Relaxed structures: NiGa with Sn on 1 of 10 Ga sites

The cell and atoms relaxed within their starting symmetry. The learned potential PET-MAD chose the sites of any additives.

The crystal (Ga9Ni10Sn), relaxed in r2SCAN:
{"group": "P-1", "cell": {"a": 6.47, "b": 6.509, "c": 6.528, "alpha": 90.23, "beta": 101.57, "gamma": 113.68}, "sites": [["Ga", "1d", 0.5, 0, 0], ["Ga", "2i", 0.0002, 0.5986, 0.297], ["Ga", "2i", 0.0008, 0.7966, 0.9033], ["Ga", "2i", 0.497, 0.8029, 0.3974], ["Ga", "2i", 0.4989, 0.5936, 0.7986], ["Ni", "2i", 0.2506, 0.6003, 0.0491], ["Ni", "2i", 0.2549, 0.2034, 0.863], ["Ni", "2i", 0.2555, 0.4132, 0.4469], ["Ni", "2i", 0.2567, 0.7904, 0.6554], ["Ni", "2i", 0.257, 0.0052, 0.2399], ["Sn", "1b", 0, 0, 0.5]]}
